Relaxed point defects in Ag3Sn (Pmmn)

Each is one defect in a periodic cell, named by the atoms that it adds and removes. Nearby atoms may have rearranged, and its site needn't be the most stable one. Unless it was free, the lattice is the bulk crystal's, which may come from another functional.

Mn in place of one Ag atom (Ag35MnSn12, net moment 4.1 μB), relaxed in r2SCAN:
48
Lattice="-4.8015 -6.0046 -5.2186 -4.8015 -6.0046 5.2186 -14.4044 0 0" pbc="T T T"
Ag -15.599 -5.998 -3.465
Ag -10.804 -6.02 -3.456
Ag -6.009 -5.995 -3.464
Ag -8.402 -9.009 -1.765
Ag -18.003 -5.983 -1.775
Ag -3.603 -3.024 -1.775
Ag -18.017 -9.012 -1.744
Ag -13.194 -9.024 -1.747
Ag -13.204 -6.008 -1.749
Ag -8.406 -5.998 -1.75
Ag -13.201 -3.008 -1.75
Ag -8.403 -2.999 -1.749
Sn -20.421 -10.501 -0.88
Sn -15.605 -10.508 -0.889
Sn -10.788 -10.515 -0.88
Ag -15.607 -7.513 -0.908
Ag -10.801 -7.509 -0.899
Ag -6.002 -7.498 -0.908
Sn -15.605 -4.507 -0.898
Sn -10.803 -4.503 -0.894
Sn -6.002 -4.5 -0.898
Ag -15.604 -1.509 -0.908
Ag -10.806 -1.498 -0.899
Ag -5.999 -1.494 -0.908
Mn -8.403 -10.508 0.841
Ag -17.991 -10.515 0.915
Ag -13.219 -10.502 0.915
Sn -18.007 -7.501 0.887
Sn -13.201 -7.494 0.894
Sn -8.403 -7.544 0.906
Ag -13.194 -4.481 0.907
Ag -8.413 -4.526 0.907
Ag -3.601 -4.503 0.9
Sn -13.204 -1.463 0.906
Sn -8.406 -1.512 0.894
Sn -3.599 -1.505 0.887
Ag -20.399 -9.017 1.755
Ag -15.604 -8.992 1.763
Ag -10.809 -9.014 1.754
Ag -15.599 -6.005 1.751
Ag -10.801 -6.009 1.763
Ag -6.01 -6.016 1.75
Ag -15.597 -2.991 1.75
Ag -10.806 -2.998 1.763
Ag -6.007 -3.002 1.751
Ag -18.006 -6.003 3.454
Ag -13.214 -5.987 3.471
Ag -8.391 -5.999 3.474

Mn in place of one Sn atom (Ag36MnSn11, net moment 4.7 μB), relaxed in r2SCAN:
48
Lattice="-4.8015 -6.0046 -5.2186 -4.8015 -6.0046 5.2186 -14.4044 0 0" pbc="T T T"
Ag -15.608 -5.992 -3.466
Ag -10.803 -6.012 -3.459
Ag -6.003 -5.998 -3.474
Ag -13.199 -9.042 -1.768
Ag -18.01 -5.969 -1.768
Ag -13.208 -3.007 -1.75
Ag -8.407 -3.013 -1.756
Ag -3.597 -2.957 -1.815
Ag -18.001 -9.009 -1.75
Ag -8.409 -8.992 -1.707
Ag -13.208 -6.002 -1.75
Ag -8.396 -6.02 -1.707
Sn -20.413 -10.477 -0.869
Sn -15.596 -10.522 -0.892
Sn -10.802 -10.501 -0.888
Ag -15.605 -7.506 -0.923
Ag -10.766 -7.512 -0.879
Ag -6.039 -7.499 -0.879
Sn -15.613 -4.489 -0.892
Sn -10.797 -4.535 -0.869
Sn -6.004 -4.511 -0.888
Ag -10.803 -1.501 -0.887
Ag -6 -1.515 -0.918
Ag -1.202 -1.488 -0.918
Ag -18.007 -10.505 0.917
Ag -13.206 -10.516 0.904
Ag -8.399 -10.434 0.888
Sn -18.013 -7.501 0.889
Sn -13.197 -7.511 0.889
Mn -8.403 -7.506 0.866
Ag -8.406 -4.578 0.888
Ag -13.202 -4.506 0.917
Ag -3.599 -4.496 0.904
Sn -13.212 -1.493 0.908
Sn -8.395 -1.509 0.908
Sn -3.601 -1.501 0.925
Ag -20.443 -8.951 1.74
Ag -10.772 -8.986 1.734
Ag -10.766 -6.06 1.74
Ag -6.033 -6.026 1.734
Ag -6.001 -3.009 1.744
Ag -15.606 -9.002 1.765
Ag -15.603 -6.01 1.765
Ag -15.605 -2.995 1.76
Ag -10.8 -3.015 1.753
Ag -8.406 -6.05 3.404
Ag -18.001 -5.994 3.463
Ag -13.2 -6 3.469
